Relaxed crystal structures

Mn4RuAl5 (Pmmm), relaxed in r2SCAN:
{"group": "Pmmm", "cell": {"a": 2.964, "b": 3.227, "c": 14.278}, "sites": [["Mn", "2q", 0, 0, 0.2026], ["Mn", "2q", 0, 0, 0.3997], ["Ru", "1a", 0, 0, 0], ["Al", "1h", 0.5, 0.5, 0.5], ["Al", "2t", 0.5, 0.5, 0.0959], ["Al", "2t", 0.5, 0.5, 0.301]]}

Mn4RuAl5 (P4/m), relaxed in r2SCAN:
{"group": "P4/m", "cell": {"a": 6.215, "c": 3.589}, "sites": [["Ru", "1a", 0, 0, 0], ["Mn", "4j", 0.202, 0.4034, 0], ["Al", "1d", 0.5, 0.5, 0.5], ["Al", "4k", 0.2973, 0.0987, 0.5]]}

Mn4RuGa5 (P4/mmm), relaxed in r2SCAN:
{"group": "P4/mmm", "cell": {"a": 2.902, "c": 16.814}, "sites": [["Mn", "2g", 0, 0, 0.1916], ["Mn", "2g", 0, 0, 0.3964], ["Ru", "1a", 0, 0, 0], ["Ga", "1d", 0.5, 0.5, 0.5], ["Ga", "2h", 0.5, 0.5, 0.0898], ["Ga", "2h", 0.5, 0.5, 0.2932]]}

Mn4FeGa5 (P4/mmm), relaxed in r2SCAN:
{"group": "P4/mmm", "cell": {"a": 2.741, "c": 18.439}, "sites": [["Mn", "2g", 0, 0, 0.1991], ["Mn", "2g", 0, 0, 0.3997], ["Fe", "1a", 0, 0, 0], ["Ga", "1d", 0.5, 0.5, 0.5], ["Ga", "2h", 0.5, 0.5, 0.0985], ["Ga", "2h", 0.5, 0.5, 0.2998]]}

Tc4FeAl5 (Pmmm), relaxed in r2SCAN:
{"group": "Pmmm", "cell": {"a": 2.962, "b": 3.271, "c": 14.449}, "sites": [["Tc", "2q", 0, 0, 0.1918], ["Tc", "2q", 0, 0, 0.3979], ["Fe", "1a", 0, 0, 0], ["Al", "1h", 0.5, 0.5, 0.5], ["Al", "2t", 0.5, 0.5, 0.097], ["Al", "2t", 0.5, 0.5, 0.2958]]}

Mn4RuAl5 (P4/m), relaxed in r2SCAN:
{"group": "P4/m", "cell": {"a": 6.5, "c": 3.264}, "sites": [["Ru", "1a", 0, 0, 0], ["Mn", "4j", 0.2019, 0.4022, 0], ["Al", "1d", 0.5, 0.5, 0.5], ["Al", "4k", 0.2938, 0.097, 0.5]]}

Mn4RuGa5 (P4/m), relaxed in r2SCAN:
{"group": "P4/m", "cell": {"a": 6.123, "c": 3.795}, "sites": [["Ru", "1a", 0, 0, 0], ["Mn", "4j", 0.2026, 0.397, 0], ["Ga", "1d", 0.5, 0.5, 0.5], ["Ga", "4k", 0.296, 0.0955, 0.5]]}
